Relaxed structures from a DFT study of these cases:
- the reaction SiMe3(NHSiMe3) → hmds* + H* (by N-H scission, opening one of the surface's Si-N bonds; SiMe3(NHSiMe3) = hexamethyldisilazane) on amorphous Si3N4 with 4.3 NH2 and 4.3 NH per nm²
- the reaction N-H* + SiMe3(NHSiMe3) → N-SiMe3* + SiMe3(NH2) (SiMe3(NHSiMe3) = hexamethyldisilazane) on amorphous Si3N4 with 4.3 NH2 and 4.3 NH per nm²
- hexamethyldisilazane adsorbed on amorphous Si3N4 with 4.3 NH2 and 4.3 NH per nm²

They can include metastable forms and reference structures, such as a clean host or a free molecule. Learned potentials proposed many of the starting structures, and made any amorphous part.

A slab (C6H47N47Si33), relaxed in r2SCAN+rVV10 with the first 39 atoms held:
133
Lattice="10.7284 0 0 0.5929 10.8538 0 0 0 32.5" pbc="T T F"
H 2.188 4.547 6
H 5.754 2.33 6.18
H 10.494 4.26 6.169
H 3.997 7.335 6.398
H 6.981 8.052 6.418
H 3.483 2.948 6.589
H 6.258 10.457 6.727
H 5.228 4.858 6.786
Si 1.007 4.578 6.898
H 1.956 8.568 7.009
H 10.335 1.802 7.178
N 3.734 6.919 7.282
Si 5.192 1.868 7.478
N 3.711 2.662 7.536
N 8.811 6.255 7.483
H 2.967 10.382 7.474
N 5.474 0.144 7.553
H 8.732 0.884 7.606
H 11.187 8.916 7.608
N 0.959 6.191 7.706
Si 7.428 7.49 7.714
N 8.138 0.096 7.828
Si 4.791 5.75 7.882
Si 2.231 7.385 7.867
N 10.335 8.554 8.019
N 1.193 3.546 8.276
Si 10.277 6.88 8.401
N 3.258 10.443 8.433
Si 10.619 2.415 8.501
N 6.178 6.616 8.522
Si 6.696 0.455 8.708
N 6.376 2.136 8.84
Si 2.89 3.427 8.774
Si 9.291 9.658 8.783
Si 8.696 4.95 8.914
N 7.897 8.588 8.904
N 9.094 3.269 8.985
N 3.942 4.813 9.137
N 2.371 7.853 9.543
Si 2.264 0.795 9.617
N 0.541 1.138 9.558
Si 3.486 9.26 9.629
Si 7.498 3.029 9.839
N 9.794 5.968 9.783
N 7.275 4.741 9.894
N 3.077 2.262 10
N 4.98 8.624 9.997
Si 6.638 8.919 10.039
Si 6.424 6.2 10.216
N 7.101 10.532 10.344
N 9.644 10.527 10.314
Si 3.921 5.089 10.826
N 3.431 10.559 10.809
Si 10.527 0.27 10.894
Si 1.968 7.058 11.1
N 7.03 7.592 11.104
N 5.013 6.279 11.247
N 2.297 5.334 11.283
Si 10.029 5.747 11.438
N 7.793 2.463 11.461
Si 8.424 10.341 11.509
Si 3.649 2.448 11.63
N 4.634 3.788 11.605
Si 4.708 7.941 11.613
N 0.97 9.678 11.589
N 11.11 7.048 11.748
N 10.511 4.114 11.793
N 3.039 7.986 12.136
N 4.741 1.272 12.251
N 10.489 1.357 12.268
Si 9.443 2.765 12.273
Si 4.385 10.704 12.264
Si 1.429 4.238 12.379
Si 10.641 8.574 12.403
N 8.964 8.865 12.365
Si 6.455 1.777 12.546
H 5.102 4.007 12.481
N 8.732 6.034 12.518
Si 7.919 7.518 12.547
N 2.213 2.695 12.588
N 5.261 9.273 12.59
Si 2.147 9.361 12.82
N 7.382 0.387 12.895
H 8.537 5.322 13.21
Si 1.271 1.374 13.256
N 2.95 10.818 13.318
H 5.783 9.121 13.447
H 7.895 10.698 13.743
N 6.22 2.892 13.827
N 0.863 8.802 13.845
N 9.086 3.204 13.921
N 1.31 4.858 14
N 7.049 7.655 14.045
H 1.039 5.833 14.064
H 7.032 3.358 14.21
H 9.839 3.763 14.315
H 6.418 6.901 14.287
H 8.875 2.429 14.54
H 5.506 2.688 14.509
H 2.139 4.721 14.564
H 0.965 8.18 14.631
H 7.644 7.849 14.842
N 0.841 1.541 14.912
H 3.381 7.779 15.119
H 9.471 10.138 15.118
H 0.35 2.369 15.212
H 1.617 1.37 15.539
H 10.011 7.14 15.709
H 4.007 10.652 15.867
H 1.188 10.216 15.983
H 2.51 6.73 16.244
C 3.255 7.529 16.177
C 9.167 10.214 16.166
H 8.119 9.915 16.26
H 8.65 0.411 16.458
H 4.206 7.12 16.532
C 9.968 7.337 16.785
N 1.187 9.625 16.814
C 4.009 10.366 16.924
H 8.977 7.031 17.135
Si 2.749 9.015 17.218
Si 10.302 9.144 17.2
H 5.019 10.032 17.174
H 10.693 6.674 17.266
H 3.199 0.399 17.525
C 2.745 8.465 19.005
C 9.942 9.371 19.021
H 2.049 7.638 19.17
H 8.898 9.136 19.244
H 3.736 8.116 19.302
H 10.127 10.404 19.325
H 10.564 8.726 19.645
H 2.459 9.279 19.674

A slab (C6H47N47Si33), relaxed in r2SCAN+rVV10 with the first 39 atoms held:
133
Lattice="10.7284 0 0 0.5929 10.8538 0 0 0 32.5" pbc="T T F"
H 2.188 4.547 6
H 5.754 2.33 6.18
H 10.494 4.26 6.169
H 3.997 7.335 6.398
H 6.981 8.052 6.418
H 3.483 2.948 6.589
H 6.258 10.457 6.727
H 5.228 4.858 6.786
Si 1.007 4.578 6.898
H 1.956 8.568 7.009
H 10.335 1.802 7.178
N 3.734 6.919 7.282
Si 5.192 1.868 7.478
N 3.711 2.662 7.536
N 8.811 6.255 7.483
H 2.967 10.382 7.474
N 5.474 0.144 7.553
H 8.732 0.884 7.606
H 11.187 8.916 7.608
N 0.959 6.191 7.706
Si 7.428 7.49 7.714
N 8.138 0.096 7.828
Si 4.791 5.75 7.882
Si 2.231 7.385 7.867
N 10.335 8.554 8.019
N 1.193 3.546 8.276
Si 10.277 6.88 8.401
N 3.258 10.443 8.433
Si 10.619 2.415 8.501
N 6.178 6.616 8.522
Si 6.696 0.455 8.708
N 6.376 2.136 8.84
Si 2.89 3.427 8.774
Si 9.291 9.658 8.783
Si 8.696 4.95 8.914
N 7.897 8.588 8.904
N 9.094 3.269 8.985
N 3.942 4.813 9.137
N 2.371 7.853 9.543
Si 2.262 0.794 9.617
N 0.54 1.14 9.561
Si 3.486 9.259 9.628
Si 7.495 3.03 9.84
N 9.801 5.96 9.788
N 7.275 4.741 9.892
N 3.079 2.259 9.995
N 4.98 8.625 9.997
Si 6.638 8.918 10.038
Si 6.424 6.2 10.217
N 7.098 10.531 10.344
N 9.639 10.528 10.313
Si 3.919 5.094 10.824
N 3.426 10.556 10.81
Si 10.518 0.276 10.892
Si 1.966 7.061 11.095
N 7.03 7.594 11.106
N 5.013 6.281 11.247
N 2.291 5.342 11.264
N 7.784 2.463 11.462
Si 10.038 5.742 11.45
Si 8.42 10.344 11.51
Si 3.651 2.447 11.621
N 4.632 3.79 11.599
Si 4.708 7.942 11.613
N 0.963 9.687 11.592
N 10.528 4.114 11.834
N 11.112 7.054 11.75
N 3.037 7.992 12.129
N 4.739 1.269 12.243
N 10.472 1.355 12.27
Si 9.43 2.777 12.279
Si 4.379 10.706 12.264
Si 1.468 4.261 12.399
Si 10.639 8.576 12.401
N 8.964 8.868 12.368
Si 6.445 1.779 12.548
H 5.074 4.02 12.484
N 8.73 6.031 12.517
Si 7.922 7.516 12.547
N 2.218 2.69 12.574
N 5.253 9.275 12.596
Si 2.15 9.367 12.805
N 7.375 0.389 12.898
Si 1.262 1.4 13.227
H 8.582 5.331 13.236
N 2.936 10.829 13.314
H 5.799 9.131 13.439
H 7.855 10.684 13.731
N 6.186 2.864 13.842
N 9.004 3.2 13.913
N 0.872 8.802 13.852
N 1.619 4.969 13.958
N 7.052 7.668 14.044
H 1.312 5.92 14.092
H 6.915 3.457 14.207
H 6.376 6.949 14.274
H 8.581 2.439 14.435
H 5.382 2.759 14.438
H 9.84 3.473 14.42
H 1.009 8.099 14.564
N 0.783 1.825 14.832
H 1.402 4.386 14.755
H 7.648 7.819 14.849
H 3.797 8.218 15.091
H 10.668 1.371 15.157
H 9.636 10.434 15.18
H 1.502 1.655 15.526
H 3.58 0.309 15.746
H 1.436 10.024 15.671
H 10.062 7.426 15.897
C 3.757 7.995 16.162
C 9.423 10.536 16.249
H 3.142 7.099 16.287
H 8.383 10.241 16.416
H 8.914 0.739 16.523
H 4.775 7.744 16.475
N 1.476 9.838 16.673
C 3.615 0.06 16.812
C 10.126 7.674 16.961
Si 3.093 9.447 17.148
H 5.248 10.697 17.07
Si 10.613 9.471 17.234
H 3.306 0.94 17.383
H 10.85 6.99 17.415
H 9.151 7.457 17.408
C 3.125 9.014 18.965
C 10.443 9.842 19.057
H 2.521 8.13 19.185
H 10.17 0.008 19.283
H 4.149 8.794 19.277
H 9.398 9.745 19.362
H 2.758 9.834 19.585
H 11.029 9.162 19.678

A slab (C6H47N47Si33), relaxed in r2SCAN+rVV10 with the first 39 atoms held:
133
Lattice="10.7284 0 0 0.5929 10.8538 0 0 0 32.5" pbc="T T F"
H 2.188 4.547 6
H 5.754 2.33 6.18
H 10.494 4.26 6.169
H 3.997 7.335 6.398
H 6.981 8.052 6.418
H 3.483 2.948 6.589
H 6.258 10.457 6.727
H 5.228 4.858 6.786
Si 1.007 4.578 6.898
H 1.956 8.568 7.009
H 10.335 1.802 7.178
N 3.734 6.919 7.282
Si 5.192 1.868 7.478
N 3.711 2.662 7.536
N 8.811 6.255 7.483
H 2.967 10.382 7.474
N 5.474 0.144 7.553
H 8.732 0.884 7.606
H 11.187 8.916 7.608
N 0.959 6.191 7.706
Si 7.428 7.49 7.714
N 8.138 0.096 7.828
Si 4.791 5.75 7.882
Si 2.231 7.385 7.867
N 10.335 8.554 8.019
N 1.193 3.546 8.276
Si 10.277 6.88 8.401
N 3.258 10.443 8.433
Si 10.619 2.415 8.501
N 6.178 6.616 8.522
Si 6.696 0.455 8.708
N 6.376 2.136 8.84
Si 2.89 3.427 8.774
Si 9.291 9.658 8.783
Si 8.696 4.95 8.914
N 7.897 8.588 8.904
N 9.094 3.269 8.985
N 3.942 4.813 9.137
N 2.371 7.853 9.543
Si 2.262 0.794 9.616
N 0.54 1.14 9.56
Si 3.486 9.259 9.629
Si 7.495 3.029 9.84
N 9.801 5.961 9.788
N 7.275 4.742 9.893
N 3.081 2.258 9.994
N 4.981 8.625 9.996
Si 6.638 8.919 10.038
Si 6.423 6.2 10.217
N 7.098 10.532 10.343
N 9.639 10.53 10.312
Si 3.918 5.094 10.824
N 3.426 10.557 10.809
Si 10.519 0.277 10.892
Si 1.967 7.061 11.095
N 7.028 7.595 11.107
N 5.012 6.281 11.246
N 2.291 5.341 11.265
Si 10.038 5.742 11.45
N 7.786 2.462 11.462
Si 8.421 10.346 11.509
Si 3.651 2.447 11.621
N 4.633 3.79 11.597
Si 4.709 7.942 11.613
N 0.962 9.687 11.591
N 10.527 4.115 11.834
N 11.112 7.053 11.751
N 3.038 7.993 12.128
N 4.739 1.269 12.243
N 10.473 1.355 12.271
Si 9.431 2.776 12.279
Si 4.38 10.706 12.265
Si 1.468 4.261 12.4
Si 10.639 8.577 12.399
N 8.964 8.869 12.365
Si 6.446 1.779 12.548
H 5.076 4.019 12.482
N 8.731 6.033 12.517
Si 7.922 7.517 12.546
N 2.22 2.692 12.575
N 5.254 9.275 12.596
Si 2.15 9.368 12.803
N 7.377 0.39 12.899
Si 1.263 1.402 13.228
H 8.576 5.331 13.232
N 2.936 10.829 13.314
H 5.799 9.132 13.44
H 7.847 10.678 13.727
N 6.184 2.871 13.837
N 9.005 3.197 13.914
N 0.872 8.802 13.851
N 1.611 4.965 13.963
N 7.053 7.67 14.043
H 1.261 5.902 14.104
H 6.919 3.448 14.212
H 6.367 6.958 14.267
H 8.593 2.431 14.437
H 5.381 2.759 14.435
H 9.84 3.482 14.418
H 1.012 8.093 14.557
N 0.79 1.829 14.833
H 1.407 4.367 14.752
H 7.652 7.8 14.849
H 3.794 8.185 15.061
H 10.674 1.379 15.161
H 9.658 10.568 15.224
H 1.511 1.65 15.524
H 3.58 0.306 15.705
H 1.458 9.993 15.653
H 9.972 7.544 15.852
C 3.783 7.978 16.135
H 3.183 7.077 16.29
C 9.478 10.658 16.3
H 4.813 7.745 16.428
H 8.43 10.406 16.486
H 9.023 0.849 16.594
N 1.505 9.819 16.658
C 3.646 0.046 16.767
C 10.049 7.756 16.923
H 5.284 10.67 16.989
Si 3.127 9.435 17.121
Si 10.636 9.517 17.238
H 3.366 0.924 17.356
H 10.73 7.017 17.356
H 9.06 7.588 17.363
C 3.182 9.007 18.939
C 10.521 9.85 19.072
H 2.588 8.119 19.166
H 4.211 8.796 19.239
H 10.884 10.851 19.314
H 9.481 9.784 19.401
H 2.816 9.825 19.563
H 11.095 9.134 19.662

A slab (C6H47N47Si33), relaxed in r2SCAN+rVV10 with the first 39 atoms held:
133
Lattice="10.7284 0 0 0.5929 10.8538 0 0 0 32.5" pbc="T T F"
H 2.188 4.547 6
H 5.754 2.33 6.18
H 10.494 4.26 6.169
H 3.997 7.335 6.398
H 6.981 8.052 6.418
H 3.483 2.948 6.589
H 6.258 10.457 6.727
H 5.228 4.858 6.786
Si 1.007 4.578 6.898
H 1.956 8.568 7.009
H 10.335 1.802 7.178
N 3.734 6.919 7.282
Si 5.192 1.868 7.478
N 3.711 2.662 7.536
N 8.811 6.255 7.483
H 2.967 10.382 7.474
N 5.474 0.144 7.553
H 8.732 0.884 7.606
H 11.187 8.916 7.608
N 0.959 6.191 7.706
Si 7.428 7.49 7.714
N 8.138 0.096 7.828
Si 4.791 5.75 7.882
Si 2.231 7.385 7.867
N 10.335 8.554 8.019
N 1.193 3.546 8.276
Si 10.277 6.88 8.401
N 3.258 10.443 8.433
Si 10.619 2.415 8.501
N 6.178 6.616 8.522
Si 6.696 0.455 8.708
N 6.376 2.136 8.84
Si 2.89 3.427 8.774
Si 9.291 9.658 8.783
Si 8.696 4.95 8.914
N 7.897 8.588 8.904
N 9.094 3.269 8.985
N 3.942 4.813 9.137
N 2.371 7.853 9.543
Si 2.261 0.795 9.617
N 0.538 1.135 9.557
Si 3.486 9.261 9.628
Si 7.497 3.029 9.838
N 9.799 5.964 9.785
N 7.274 4.74 9.893
N 3.065 2.267 10.009
N 4.98 8.624 9.996
Si 6.638 8.917 10.039
Si 6.424 6.199 10.215
N 7.099 10.531 10.345
N 9.641 10.521 10.316
Si 3.917 5.095 10.822
N 3.432 10.559 10.805
Si 10.524 0.267 10.893
Si 1.963 7.065 11.096
N 7.035 7.589 11.098
N 5.012 6.281 11.248
N 2.29 5.339 11.262
Si 10.034 5.747 11.446
N 7.788 2.46 11.46
Si 8.422 10.338 11.512
Si 3.645 2.451 11.637
N 4.624 3.794 11.607
Si 4.703 7.943 11.611
N 0.969 9.678 11.594
N 10.523 4.116 11.815
N 11.11 7.053 11.757
N 3.035 7.988 12.139
N 4.741 1.272 12.247
N 10.483 1.356 12.263
Si 9.437 2.773 12.278
Si 4.383 10.705 12.26
Si 1.442 4.258 12.391
Si 10.639 8.579 12.417
N 8.958 8.862 12.376
Si 6.453 1.777 12.543
H 5.1 4.016 12.477
N 8.729 6.026 12.514
Si 7.915 7.508 12.544
N 2.222 2.706 12.62
N 5.264 9.275 12.584
Si 2.144 9.368 12.83
N 7.384 0.389 12.902
Si 1.262 1.387 13.244
H 8.563 5.309 13.212
N 2.95 10.828 13.309
H 5.768 9.115 13.45
H 7.855 10.672 13.726
N 6.203 2.888 13.824
N 9.035 3.221 13.909
H 1.388 5.994 13.943
N 0.862 8.817 13.862
N 1.421 4.98 13.974
N 7.017 7.629 14.027
H 6.968 3.434 14.194
H 6.345 6.89 14.21
H 9.881 3.532 14.384
H 8.658 2.458 14.46
H 5.452 2.725 14.474
H 2.216 4.701 14.535
H 3.484 7.304 14.734
H 0.923 8.188 14.655
N 0.737 1.727 14.849
H 7.6 7.732 14.848
H 10.674 1.162 15.134
H 9.435 8.978 15.376
H 1.462 1.618 15.547
H 9.022 5.757 15.511
H 3.939 5.968 15.802
C 3.762 7.048 15.761
H 0.959 6.077 16.039
H 4.714 7.542 15.978
H 2.112 9.863 16.123
C 9.42 8.937 16.468
C 8.971 5.9 16.594
N 0.932 6.953 16.552
H 8.398 9.119 16.817
H 10.035 9.771 16.817
H 7.925 6.069 16.863
Si 2.484 7.578 17.023
H 9.283 4.962 17.059
Si 10.066 7.311 17.144
C 2.379 9.442 17.096
H 3.342 9.865 17.395
H 1.636 9.775 17.827
H 3.076 5.842 18.699
C 3.028 6.934 18.696
H 4.02 7.31 18.96
C 10.055 7.447 19.011
H 9.046 7.649 19.381
H 10.696 8.262 19.359
H 10.407 6.525 19.479
H 2.339 7.235 19.488

A slab (C6H47N47Si33), relaxed in r2SCAN+rVV10 with the first 39 atoms held:
133
Lattice="10.7284 0 0 0.5929 10.8538 0 0 0 32.5" pbc="T T F"
H 2.188 4.547 6
H 5.754 2.33 6.18
H 10.494 4.26 6.169
H 3.997 7.335 6.398
H 6.981 8.052 6.418
H 3.483 2.948 6.589
H 6.258 10.457 6.727
H 5.228 4.858 6.786
Si 1.007 4.578 6.898
H 1.956 8.568 7.009
H 10.335 1.802 7.178
N 3.734 6.919 7.282
Si 5.192 1.868 7.478
N 3.711 2.662 7.536
N 8.811 6.255 7.483
H 2.967 10.382 7.474
N 5.474 0.144 7.553
H 8.732 0.884 7.606
H 11.187 8.916 7.608
N 0.959 6.191 7.706
Si 7.428 7.49 7.714
N 8.138 0.096 7.828
Si 4.791 5.75 7.882
Si 2.231 7.385 7.867
N 10.335 8.554 8.019
N 1.193 3.546 8.276
Si 10.277 6.88 8.401
N 3.258 10.443 8.433
Si 10.619 2.415 8.501
N 6.178 6.616 8.522
Si 6.696 0.455 8.708
N 6.376 2.136 8.84
Si 2.89 3.427 8.774
Si 9.291 9.658 8.783
Si 8.696 4.95 8.914
N 7.897 8.588 8.904
N 9.094 3.269 8.985
N 3.942 4.813 9.137
N 2.371 7.853 9.543
Si 2.264 0.795 9.615
N 0.542 1.138 9.559
Si 3.486 9.261 9.629
Si 7.496 3.028 9.838
N 9.802 5.961 9.787
N 7.275 4.741 9.893
N 3.078 2.262 9.997
N 4.98 8.624 9.997
Si 6.638 8.919 10.039
Si 6.424 6.2 10.217
N 7.1 10.532 10.343
N 9.644 10.527 10.311
Si 3.919 5.096 10.824
N 3.432 10.56 10.806
Si 10.524 0.268 10.891
Si 1.965 7.07 11.1
N 7.031 7.592 11.102
N 2.296 5.346 11.281
N 5.013 6.282 11.25
Si 10.04 5.744 11.449
N 7.789 2.456 11.457
Si 8.424 10.348 11.508
Si 3.653 2.444 11.623
N 4.628 3.791 11.599
Si 4.705 7.945 11.614
N 0.969 9.683 11.603
N 10.529 4.111 11.826
N 11.111 7.055 11.757
N 3.035 7.995 12.135
N 4.74 1.269 12.247
N 10.474 1.354 12.263
Si 9.43 2.773 12.27
Si 4.379 10.705 12.263
Si 1.464 4.251 12.391
Si 10.639 8.58 12.412
N 8.965 8.87 12.356
Si 6.445 1.781 12.55
H 5.096 4.015 12.471
N 8.73 6.03 12.514
Si 7.927 7.519 12.539
N 2.218 2.685 12.578
N 5.257 9.276 12.592
Si 2.146 9.364 12.835
N 7.379 0.391 12.901
Si 1.259 1.389 13.218
H 8.589 5.332 13.236
N 2.938 10.83 13.309
H 5.801 9.133 13.437
H 7.841 10.666 13.719
N 6.22 2.892 13.822
N 9.013 3.213 13.902
N 0.856 8.816 13.869
N 1.594 4.937 13.974
N 7.071 7.69 14.038
H 6.944 3.535 14.099
H 1.299 5.9 14.071
H 4.181 6.441 14.345
H 6.398 6.973 14.279
H 8.539 2.484 14.424
H 5.412 2.909 14.426
H 9.857 3.441 14.418
H 0.954 8.155 14.625
H 1.215 4.371 14.724
N 0.766 1.801 14.83
H 7.684 7.823 14.833
H 10.664 1.299 15.125
H 3.601 0.982 15.233
H 3.449 4.025 15.412
C 4.062 6.785 15.376
H 1.49 1.605 15.511
H 2.99 6.943 15.515
H 4.552 7.758 15.475
H 5.27 0.92 15.773
H 7.024 5.255 15.789
C 4.237 1.012 16.121
N 4.114 3.98 16.184
Si 4.684 5.557 16.639
H 4.003 0.119 16.71
C 6.558 5.57 16.728
H 6.927 6.571 16.969
Si 4.051 2.551 17.167
H 1.571 2.57 17.496
H 6.917 4.896 17.508
H 6.439 2.538 17.848
C 2.45 2.479 18.14
H 2.94 6.1 18.319
C 4.033 6.091 18.315
C 5.482 2.566 18.373
H 4.373 7.103 18.553
H 2.356 1.548 18.706
H 2.408 3.307 18.853
H 5.426 1.672 19
H 5.487 3.429 19.041
H 4.361 5.439 19.127

A slab (H28N46Si31), relaxed in r2SCAN+rVV10 with the first 39 atoms held:
105
Lattice="10.7284 0 0 0.5929 10.8538 0 0 0 32.5" pbc="T T F"
H 2.188 4.547 6
H 5.754 2.33 6.18
H 10.494 4.26 6.169
H 3.997 7.335 6.398
H 6.981 8.052 6.418
H 3.483 2.948 6.589
H 6.258 10.457 6.727
H 5.228 4.858 6.786
Si 1.007 4.578 6.898
H 1.956 8.568 7.009
H 10.335 1.802 7.178
N 3.734 6.919 7.282
Si 5.192 1.868 7.478
N 3.711 2.662 7.536
N 8.811 6.255 7.483
H 2.967 10.382 7.474
N 5.474 0.144 7.553
H 8.732 0.884 7.606
H 11.187 8.916 7.608
N 0.959 6.191 7.706
Si 7.428 7.49 7.714
N 8.138 0.096 7.828
Si 4.791 5.75 7.882
Si 2.231 7.385 7.867
N 10.335 8.554 8.019
N 1.193 3.546 8.276
Si 10.277 6.88 8.401
N 3.258 10.443 8.433
Si 10.619 2.415 8.501
N 6.178 6.616 8.522
Si 6.696 0.455 8.708
N 6.376 2.136 8.84
Si 2.89 3.427 8.774
Si 9.291 9.658 8.783
Si 8.696 4.95 8.914
N 7.897 8.588 8.904
N 9.094 3.269 8.985
N 3.942 4.813 9.137
N 2.371 7.853 9.543
Si 2.262 0.796 9.616
N 0.541 1.135 9.557
Si 3.484 9.262 9.63
Si 7.498 3.028 9.839
N 9.795 5.969 9.783
N 7.277 4.741 9.897
N 3.08 2.261 9.997
N 4.979 8.627 9.997
Si 6.637 8.919 10.038
Si 6.422 6.2 10.214
N 7.104 10.531 10.345
N 9.649 10.519 10.316
Si 3.922 5.09 10.826
N 3.424 10.561 10.811
Si 10.532 0.266 10.9
Si 1.965 7.063 11.102
N 7.029 7.591 11.1
N 5.011 6.282 11.247
N 2.298 5.337 11.283
Si 10.029 5.747 11.438
N 7.793 2.456 11.458
Si 8.428 10.336 11.509
Si 3.653 2.448 11.625
N 4.638 3.788 11.601
Si 4.702 7.944 11.612
N 0.964 9.676 11.613
N 10.508 4.113 11.788
N 11.108 7.048 11.755
N 3.036 7.987 12.142
N 4.739 1.269 12.251
N 10.499 1.358 12.264
Si 9.445 2.758 12.271
Si 4.374 10.705 12.27
Si 1.427 4.236 12.366
Si 10.637 8.57 12.422
N 8.96 8.858 12.371
Si 6.456 1.771 12.545
H 5.112 4.003 12.474
N 8.739 6.035 12.525
Si 7.915 7.513 12.542
N 2.216 2.701 12.576
N 5.258 9.276 12.588
Si 2.141 9.357 12.842
N 7.388 0.383 12.896
H 8.499 5.301 13.179
Si 1.278 1.388 13.265
N 2.94 10.817 13.327
H 5.776 9.124 13.447
H 7.899 10.684 13.737
N 6.227 2.892 13.822
N 9.086 3.187 13.922
N 0.861 8.79 13.873
N 1.3 4.843 13.996
N 7.022 7.632 14.031
H 0.958 5.795 14.055
H 7.061 3.315 14.213
H 6.362 6.887 14.22
H 9.844 3.752 14.296
H 8.98 2.382 14.53
H 5.515 2.684 14.505
H 2.162 4.783 14.526
H 0.966 8.122 14.621
H 7.611 7.747 14.846
N 0.855 1.655 14.907
H 0.744 2.612 15.213
H 1.439 1.146 15.554

A slab (C3H36N46Si32), relaxed in r2SCAN+rVV10 with the first 39 atoms held:
117
Lattice="10.7284 0 0 0.5929 10.8538 0 0 0 32.5" pbc="T T F"
H 2.188 4.547 6
H 5.754 2.33 6.18
H 10.494 4.26 6.169
H 3.997 7.335 6.398
H 6.981 8.052 6.418
H 3.483 2.948 6.589
H 6.258 10.457 6.727
H 5.228 4.858 6.786
Si 1.007 4.578 6.898
H 1.956 8.568 7.009
H 10.335 1.802 7.178
N 3.734 6.919 7.282
Si 5.192 1.868 7.478
N 3.711 2.662 7.536
N 8.811 6.255 7.483
H 2.967 10.382 7.474
N 5.474 0.144 7.553
H 8.732 0.884 7.606
H 11.187 8.916 7.608
N 0.959 6.191 7.706
Si 7.428 7.49 7.714
N 8.138 0.096 7.828
Si 4.791 5.75 7.882
Si 2.231 7.385 7.867
N 10.335 8.554 8.019
N 1.193 3.546 8.276
Si 10.277 6.88 8.401
N 3.258 10.443 8.433
Si 10.619 2.415 8.501
N 6.178 6.616 8.522
Si 6.696 0.455 8.708
N 6.376 2.136 8.84
Si 2.89 3.427 8.774
Si 9.291 9.658 8.783
Si 8.696 4.95 8.914
N 7.897 8.588 8.904
N 9.094 3.269 8.985
N 3.942 4.813 9.137
N 2.371 7.853 9.543
Si 2.261 0.795 9.617
N 0.539 1.136 9.56
Si 3.486 9.26 9.628
Si 7.498 3.029 9.837
N 9.796 5.969 9.782
N 7.275 4.74 9.894
N 3.076 2.262 10
N 4.98 8.624 9.997
Si 6.639 8.918 10.039
Si 6.424 6.199 10.214
N 7.102 10.531 10.346
N 9.647 10.518 10.317
Si 3.919 5.091 10.826
N 3.429 10.558 10.807
Si 10.527 0.268 10.901
Si 1.965 7.062 11.103
N 7.035 7.589 11.097
N 5.013 6.28 11.248
N 2.295 5.337 11.281
Si 10.034 5.747 11.438
N 7.793 2.46 11.458
Si 8.426 10.337 11.512
Si 3.646 2.447 11.631
N 4.629 3.788 11.605
Si 4.703 7.942 11.612
N 0.967 9.681 11.615
N 10.515 4.112 11.781
N 11.109 7.051 11.756
N 3.037 7.987 12.142
N 4.742 1.271 12.25
N 10.485 1.36 12.269
Si 9.445 2.77 12.264
Si 4.385 10.703 12.258
Si 1.431 4.236 12.377
Si 10.639 8.573 12.425
N 8.96 8.861 12.376
Si 6.456 1.778 12.542
H 5.096 4.005 12.481
N 8.736 6.031 12.515
Si 7.918 7.511 12.541
N 2.211 2.691 12.589
N 5.268 9.274 12.582
Si 2.147 9.359 12.841
N 7.387 0.39 12.899
H 8.536 5.309 13.196
Si 1.268 1.37 13.263
N 2.957 10.819 13.316
H 5.773 9.119 13.448
H 7.884 10.686 13.734
N 6.223 2.902 13.814
N 9.082 3.245 13.903
N 0.865 8.797 13.872
N 1.308 4.87 13.99
H 1.128 5.865 14.048
N 7.025 7.625 14.03
H 7.02 3.417 14.161
H 6.364 6.878 14.216
H 9.847 3.781 14.307
H 8.778 2.516 14.537
H 5.52 2.711 14.512
H 2.077 4.631 14.602
H 0.961 8.158 14.646
H 7.613 7.736 14.846
N 0.856 1.578 14.903
H 10.771 2.142 15.091
H 4.013 1.265 15.193
H 3.625 2.85 15.884
H 2.942 9.667 15.956
C 3.583 1.772 16.06
Si 1.813 1.204 16.3
C 2.411 10.237 16.72
H 1.391 9.853 16.776
H 4.202 1.544 16.932
H 1.027 3.228 17.512
C 1.033 2.154 17.714
H 2.9 10.061 17.683
H 10.728 1.838 17.878
H 1.575 1.995 18.649
